Relaxed structures: Im-3m Na(110) on P63/mcm Zr5Al3C(10-11)

12 cells of Na(110) on 2 of Zr5Al3C(10-11), with [001] along [1-210]; the film is strained by +2.8% and −0.8% in the plane and +0.0% along its normal. The learned potential PET-MAD placed the film on the substrate, for up to three pairs of terminations. DFT then relaxed up to 6 Å on each side of the interface, with the rest of the substrate held and the rest of the film rigid, and the same atoms of each slab alone.

The interface (Al36C12Na48Zr60), relaxed in r2SCAN+rVV10:
156
Lattice="8.2969 0 0 0 18.2404 0 0 0 38.4" pbc="T T F"
C 3.902 1.323 7.626
Zr 3.286 3.314 7.622
C 8.05 10.443 7.626
Zr 7.434 12.434 7.622
Zr 0.719 8.492 7.768
Zr 4.867 17.613 7.768
Zr 4.306 6.866 8.193
Zr 0.158 15.986 8.193
Al 5.841 4.39 8.373
Al 1.693 13.511 8.373
Al 7.475 0.38 8.667
Al 3.326 9.5 8.667
Zr 2.193 0.446 8.771
Al 1.671 5.661 8.839
Zr 6.342 9.566 8.771
Al 5.82 14.781 8.839
Zr 0.115 3.283 8.865
Zr 4.264 12.403 8.865
Zr 5.076 1.721 9.666
Zr 0.928 10.841 9.666
C 8.242 8.721 9.778
C 4.093 17.841 9.778
Zr 7.332 6.562 9.861
Zr 3.184 15.682 9.861
Al 2.424 2.722 10.435
Zr 4.028 5.097 10.402
Al 6.573 11.842 10.435
Zr 8.177 14.217 10.402
Zr 1.842 7.819 10.812
Al 4.887 7.847 10.778
Zr 5.99 16.94 10.812
Al 0.738 16.967 10.778
Al 6.608 3.884 11.094
Al 2.459 13.005 11.094
Zr 8.235 1.506 11.206
Zr 4.086 10.626 11.206
C 8.286 6.948 11.926
Zr 7.343 9.075 11.859
C 4.138 16.069 11.926
Zr 3.195 18.195 11.859
Zr 0.917 4.818 12.004
Zr 5.065 13.938 12.004
Al 5.804 0.927 12.621
Al 1.656 10.048 12.621
Zr 4.149 3.302 12.655
Zr 0 12.422 12.655
Al 3.324 6.054 13.023
Zr 6.44 6.054 13.023
Zr 2.292 15.174 13.023
Al 7.473 15.174 13.023
Zr 4.148 8.805 13.392
Zr 0 17.926 13.392
Al 1.662 2.056 13.463
Al 5.811 11.176 13.463
Zr 0.928 7.32 14.014
Zr 5.077 16.441 14.014
C 0 5.189 14.13
C 4.149 14.309 14.13
Zr 7.369 3.057 14.246
Zr 3.22 12.177 14.246
Zr 8.269 10.616 14.818
Zr 4.105 1.525 14.87
Al 6.602 8.235 14.899
Al 2.426 17.353 14.875
Zr 1.865 4.329 15.214
Zr 6.005 13.457 15.197
Al 4.96 4.26 15.312
Al 0.783 13.381 15.335
Al 6.664 0.384 15.606
Zr 4.032 7.002 15.614
Al 2.511 9.469 15.639
Zr 8.12 16.124 15.621
Zr 3.222 14.666 16.25
Zr 0.973 1.33 16.326
Zr 7.384 5.546 16.266
Zr 5.122 10.447 16.312
C 0.016 3.41 16.369
C 4.139 12.525 16.361
Zr 4.279 17.974 17.03
Zr 0.134 8.965 17.14
Al 1.668 6.49 17.199
Al 5.788 15.558 17.245
Al 7.528 11.808 17.274
Zr 6.476 2.528 17.486
Al 3.416 2.594 17.477
Zr 2.333 11.627 17.532
Al 5.878 7.774 17.64
Al 1.68 16.901 17.609
Zr 4.306 5.337 17.961
Zr 0.134 14.525 18.053
Zr 0.953 3.766 18.389
Zr 5.101 12.889 18.364
Zr 3.241 8.719 18.474
Zr 7.309 17.845 18.451
C 0.036 1.583 18.601
C 4.279 10.696 18.573
Zr 1.948 0.916 19.322
Al 6.656 4.689 19.299
Zr 8.08 7.153 19.348
Zr 6.22 10.088 19.319
Al 2.55 13.855 19.271
Zr 3.887 16.338 19.332
Al 4.864 0.93 19.518
Al 0.878 9.892 19.739
Al 2.358 6.039 19.844
Zr 8.18 12.607 19.84
Al 6.386 15.103 19.974
Zr 3.899 3.562 20.151
Na 3.47 11.238 20.835
Na 7.385 2.013 20.953
Na 5.152 6.788 21.041
Na 0.782 16.159 21.113
Na 0.463 4.795 21.869
Na 2.284 8.183 22.026
Na 5.753 17.341 22.07
Na 3.433 14.603 22.216
Na 6.09 12.78 22.288
Na 2.9 1.08 22.412
Na 7.18 9.05 22.393
Na 1.018 11.491 22.736
Na 3.296 5.209 24.037
Na 5.41 2.355 24.682
Na 0.905 14.441 24.844
Na 7.129 5.641 24.853
Na 4.906 8.42 24.941
Na 1.056 2.607 25.024
Na 7.642 17.732 24.973
Na 3.416 11.648 25.054
Na 3.158 17.375 25.116
Na 5.448 14.75 25.181
Na 1.128 8.347 25.262
Na 7.196 11.333 25.359
Na 3.182 2.388 28.062
Na 7.33 2.388 28.062
Na 1.107 5.428 28.062
Na 5.256 5.428 28.062
Na 3.182 8.468 28.062
Na 7.33 8.468 28.062
Na 1.107 11.508 28.062
Na 5.256 11.508 28.062
Na 3.182 14.548 28.062
Na 7.33 14.548 28.062
Na 1.107 17.588 28.062
Na 5.256 17.588 28.062
Na 1.107 2.392 31.017
Na 5.256 2.392 31.017
Na 3.182 5.432 31.017
Na 7.33 5.432 31.017
Na 1.107 8.472 31.017
Na 5.256 8.472 31.017
Na 3.182 11.512 31.017
Na 7.33 11.512 31.017
Na 1.107 14.552 31.017
Na 5.256 14.552 31.017
Na 3.182 17.592 31.017
Na 7.33 17.592 31.017

The strained slab of Im-3m Na(110) alone (Na48), relaxed in r2SCAN+rVV10:
48
Lattice="8.2969 0 0 0 18.2404 0 0 0 22.4" pbc="T T F"
Na 3.162 2.393 6.69
Na 7.319 2.391 6.7
Na 1.091 5.434 6.694
Na 5.241 5.431 6.695
Na 3.167 8.473 6.688
Na 7.314 8.474 6.69
Na 1.095 11.512 6.696
Na 5.241 11.513 6.694
Na 7.315 14.55 6.698
Na 3.169 14.552 6.699
Na 1.093 17.587 6.692
Na 5.242 17.593 6.687
Na 1.095 2.39 9.663
Na 5.23 2.391 9.657
Na 3.161 5.433 9.66
Na 7.312 5.423 9.662
Na 1.088 8.469 9.655
Na 5.237 8.466 9.656
Na 3.164 11.508 9.659
Na 7.312 11.504 9.659
Na 5.239 14.546 9.662
Na 1.086 14.551 9.661
Na 3.166 17.588 9.656
Na 7.309 17.597 9.657
Na 3.163 2.385 12.661
Na 7.311 2.385 12.661
Na 1.088 5.425 12.661
Na 5.237 5.425 12.661
Na 3.163 8.465 12.661
Na 7.311 8.465 12.661
Na 1.088 11.505 12.661
Na 5.237 11.505 12.661
Na 3.163 14.545 12.661
Na 7.311 14.545 12.661
Na 1.088 17.585 12.661
Na 5.237 17.585 12.661
Na 1.089 2.389 15.615
Na 5.237 2.389 15.615
Na 3.163 5.429 15.615
Na 7.311 5.429 15.615
Na 1.089 8.469 15.615
Na 5.237 8.469 15.615
Na 3.163 11.509 15.615
Na 7.311 11.509 15.615
Na 1.089 14.549 15.615
Na 5.237 14.549 15.615
Na 3.163 17.589 15.615
Na 7.311 17.589 15.615

The interface (Al36C12Na48Zr60), relaxed in r2SCAN+rVV10:
156
Lattice="8.2969 0 0 0 18.2404 0 0 0 38.4" pbc="T T F"
Al 7.593 0.31 7.696
Al 3.445 9.43 7.696
Zr 2.26 0.424 7.76
Zr 8.198 3.173 7.778
Zr 6.409 9.544 7.76
Zr 4.05 12.294 7.778
Al 1.64 5.389 8.043
Al 5.789 14.509 8.043
C 8.252 8.82 8.546
C 4.104 17.94 8.546
Zr 5.163 1.635 8.697
Zr 1.014 10.756 8.697
Zr 7.453 6.641 8.803
Zr 3.304 15.761 8.803
Al 2.472 2.902 9.113
Zr 4.262 5.181 9.088
Al 6.62 12.022 9.113
Zr 0.114 14.301 9.088
Al 4.936 7.897 9.602
Al 0.788 17.017 9.602
Zr 1.832 7.823 9.696
Zr 5.981 16.944 9.696
Al 6.609 3.896 9.997
Al 2.46 13.016 9.997
Zr 0.045 1.551 10.098
Zr 4.194 10.671 10.098
Zr 3.194 0.007 10.783
C 8.28 6.992 10.805
Zr 7.343 9.127 10.783
C 4.131 16.112 10.805
Zr 0.912 4.816 10.928
Zr 5.061 13.936 10.928
Al 5.832 0.95 11.501
Zr 4.144 3.337 11.459
Al 1.683 10.07 11.501
Zr 8.292 12.457 11.459
Al 3.359 6.093 11.758
Al 7.507 15.213 11.758
Zr 6.422 6.069 11.885
Zr 2.273 15.189 11.885
Zr 4.162 8.82 12.275
Zr 0.013 17.941 12.275
Al 1.684 2.08 12.363
Al 5.832 11.2 12.363
Zr 0.928 7.32 12.88
Zr 5.077 16.441 12.88
C 0 5.189 12.996
C 4.149 14.309 12.996
Zr 7.369 3.057 13.112
Zr 3.22 12.177 13.112
Zr 4.149 1.572 13.734
Al 6.635 8.322 13.663
Zr 0 10.692 13.734
Al 2.486 17.442 13.663
Zr 1.857 4.324 14.102
Al 4.973 4.324 14.102
Al 0.824 13.444 14.102
Zr 6.005 13.444 14.102
Al 6.635 0.326 14.542
Zr 4.148 7.076 14.471
Al 2.486 9.446 14.542
Zr 0 16.196 14.471
Zr 7.366 5.57 15.086
Zr 3.214 14.696 15.075
C 0.023 3.441 15.198
C 4.163 12.565 15.193
Zr 0.97 1.307 15.287
Zr 5.111 10.432 15.28
Zr 0.016 8.87 15.938
Zr 4.157 17.993 15.935
Al 1.665 6.519 15.954
Al 5.803 15.649 15.956
Zr 6.455 2.581 16.28
Zr 2.295 11.701 16.268
Al 3.413 2.537 16.439
Al 7.552 11.652 16.444
Zr 4.16 5.285 16.718
Al 5.821 7.682 16.696
Zr 8.282 14.403 16.706
Al 1.684 16.772 16.726
Zr 0.949 3.841 17.26
Zr 5.08 12.962 17.26
C 0.038 1.667 17.357
C 4.171 10.788 17.35
Zr 3.207 8.661 17.486
Zr 7.367 17.774 17.492
Al 2.476 13.958 18.033
Al 6.662 4.818 18.088
Zr 8.27 7.199 18.26
Zr 4.116 16.33 18.309
Zr 1.885 0.841 18.414
Al 4.964 0.962 18.374
Zr 6.016 9.957 18.399
Al 0.796 10.082 18.379
Al 2.434 5.83 18.984
Al 6.581 14.938 18.99
Zr 4.324 3.582 19.124
Zr 0.174 12.694 19.132
Zr 7.458 2.023 19.33
Zr 3.281 11.172 19.321
Zr 5.163 7.028 19.447
Zr 1.027 16.108 19.497
C 4.354 9.054 19.613
C 0.208 18.125 19.578
Al 1.682 3.232 20.143
Al 5.87 12.299 20.09
Zr 4.038 14.328 20.3
Zr 8.2 5.362 20.378
Na 6.345 17.393 20.831
Na 2.217 8.231 20.881
Na 3.961 1.28 21.378
Na 7.961 10.099 21.382
Na 0.798 0.569 21.919
Na 3.393 5.169 22.032
Na 4.665 10.078 22.011
Na 7.116 14.365 22.128
Na 1.775 12.813 22.192
Na 6.414 3.334 22.261
Na 3.199 16.494 22.493
Na 6.273 7.126 22.594
Na 1.268 3.669 23.963
Na 4.179 13.137 24.497
Na 0.213 6.883 24.797
Na 1.823 10.17 24.766
Na 5.78 16.254 24.933
Na 3.663 1.1 25.002
Na 3.706 7.195 25.02
Na 1.332 16.033 25.039
Na 7.6 0.999 25.071
Na 6.099 9.885 25.16
Na 7.898 12.926 25.193
Na 5.706 4.32 25.267
Na 1.663 1.046 28.03
Na 5.812 1.046 28.03
Na 3.737 4.087 28.03
Na 7.886 4.087 28.03
Na 1.663 7.127 28.03
Na 5.812 7.127 28.03
Na 3.737 10.167 28.03
Na 7.886 10.167 28.03
Na 1.663 13.207 28.03
Na 5.812 13.207 28.03
Na 3.737 16.247 28.03
Na 7.886 16.247 28.03
Na 3.738 1.05 30.984
Na 7.886 1.05 30.984
Na 1.663 4.09 30.984
Na 5.812 4.09 30.984
Na 3.738 7.131 30.984
Na 7.886 7.131 30.984
Na 1.663 10.171 30.984
Na 5.812 10.171 30.984
Na 3.738 13.211 30.984
Na 7.886 13.211 30.984
Na 1.663 16.251 30.984
Na 5.812 16.251 30.984

The interface (Al36C12Na48Zr60), relaxed in r2SCAN+rVV10:
156
Lattice="8.2969 0 0 0 18.2404 0 0 0 38.4" pbc="T T F"
Zr 4.255 6.792 7.633
Zr 0.106 15.912 7.633
Al 5.871 4.315 7.767
Al 1.722 13.435 7.767
Al 7.591 0.319 8.128
Al 3.442 9.439 8.128
Zr 2.219 0.328 8.171
Zr 0.054 3.128 8.179
Zr 6.367 9.448 8.171
Zr 4.203 12.248 8.179
Al 1.657 5.426 8.495
Al 5.806 14.546 8.495
C 8.236 8.809 9.008
C 4.087 17.929 9.008
Zr 5.132 1.653 9.097
Zr 0.984 10.773 9.097
Zr 7.373 6.601 9.205
Zr 3.224 15.721 9.205
Al 2.44 2.757 9.722
Al 6.588 11.877 9.722
Zr 4.124 5.139 9.786
Zr 8.272 14.259 9.786
Zr 1.827 7.817 10.124
Al 4.92 7.886 10.127
Zr 5.976 16.937 10.124
Al 0.772 17.006 10.127
Al 6.657 3.879 10.434
Al 2.508 13 10.434
Zr 8.258 1.515 10.581
Zr 4.109 10.635 10.581
Zr 7.34 9.095 11.242
Zr 3.191 18.215 11.242
C 8.271 6.979 11.268
C 4.123 16.1 11.268
Zr 0.92 4.819 11.385
Zr 5.069 13.94 11.385
Al 5.809 0.91 11.976
Zr 4.188 3.306 11.954
Al 1.661 10.03 11.976
Zr 0.04 12.426 11.954
Al 3.325 6.063 12.38
Zr 6.434 6.059 12.379
Zr 2.286 15.179 12.379
Al 7.473 15.183 12.38
Zr 4.148 8.805 12.745
Zr 0 17.926 12.745
Al 1.662 2.056 12.816
Al 5.811 11.176 12.816
Zr 0.928 7.32 13.367
Zr 5.077 16.441 13.367
C 0 5.189 13.483
C 4.149 14.309 13.483
Zr 7.369 3.057 13.599
Zr 3.22 12.177 13.599
Al 6.635 8.322 14.15
Al 2.486 17.442 14.15
Zr 4.149 1.572 14.22
Zr 0 10.692 14.22
Zr 1.857 4.324 14.589
Al 4.973 4.324 14.589
Al 0.824 13.444 14.589
Zr 6.005 13.444 14.589
Al 6.642 0.374 14.989
Zr 4.063 7.072 14.958
Al 2.483 9.477 15.01
Zr 8.203 16.202 14.968
Zr 7.377 5.567 15.605
Zr 3.224 14.694 15.6
C 0.01 3.439 15.696
Zr 5.104 10.429 15.726
C 4.139 12.557 15.695
Zr 0.958 1.31 15.752
Zr 4.215 17.95 16.416
Al 1.672 6.482 16.522
Zr 0.072 8.897 16.488
Al 5.814 15.575 16.536
Zr 6.449 2.576 16.767
Zr 2.297 11.691 16.79
Al 7.513 11.703 16.782
Al 3.391 2.52 16.863
Al 5.843 7.726 17.095
Al 1.672 16.878 17.112
Zr 4.302 5.271 17.221
Zr 0.171 14.391 17.231
Zr 0.97 3.813 17.725
Zr 5.1 12.927 17.718
C 4.21 10.775 17.838
C 0.047 1.675 17.863
Zr 3.211 8.658 17.921
Zr 7.321 17.794 17.898
Zr 8.126 7.054 18.732
Zr 3.933 16.213 18.746
Al 6.611 4.649 18.802
Zr 6.106 9.939 18.8
Zr 1.893 0.831 18.892
Al 4.91 0.884 18.903
Al 2.451 13.763 18.894
Al 0.826 9.897 19.095
Al 2.474 6.047 19.224
Al 6.57 15.125 19.191
Zr 8.091 12.567 19.443
Zr 3.991 3.52 19.498
Zr 7.443 1.915 19.817
Zr 3.388 11.003 19.803
Zr 5.074 7.032 19.937
Zr 0.832 16.158 19.885
C 4.503 9.089 20.098
C 0.157 18.189 20.068
Na 4.994 13.469 21.212
Na 1.135 4.293 21.317
Na 6.287 17.33 21.315
Na 2.567 8.261 21.491
Na 4.051 1.377 21.995
Na 6.235 4.445 22.027
Na 5.838 10.175 22.021
Na 7.822 7.621 22.059
Na 3.082 15.664 22.246
Na 0.96 0.42 22.34
Na 1.099 11.391 22.314
Na 7.817 14.418 22.54
Na 3.452 5.358 23.562
Na 6.016 2.223 24.83
Na 3.7 11.275 24.761
Na 5.501 7.982 24.945
Na 1.726 2.479 25.036
Na 7.935 5.368 25.056
Na 1.548 8.388 25.088
Na 7.541 11.272 25.147
Na 5.509 14.385 25.092
Na 7.786 17.239 25.11
Na 3.66 17.571 25.126
Na 1.645 14.223 25.192
Na 3.635 2.25 28.062
Na 7.784 2.25 28.062
Na 1.561 5.29 28.062
Na 5.71 5.29 28.062
Na 3.635 8.33 28.062
Na 7.784 8.33 28.062
Na 1.561 11.37 28.062
Na 5.71 11.37 28.062
Na 3.635 14.41 28.062
Na 7.784 14.41 28.062
Na 1.561 17.45 28.062
Na 5.71 17.45 28.062
Na 1.561 2.254 31.016
Na 5.71 2.254 31.016
Na 3.636 5.294 31.016
Na 7.784 5.294 31.016
Na 1.561 8.334 31.016
Na 5.71 8.334 31.016
Na 3.636 11.374 31.016
Na 7.784 11.374 31.016
Na 1.561 14.414 31.016
Na 5.71 14.414 31.016
Na 3.636 17.454 31.016
Na 7.784 17.454 31.016
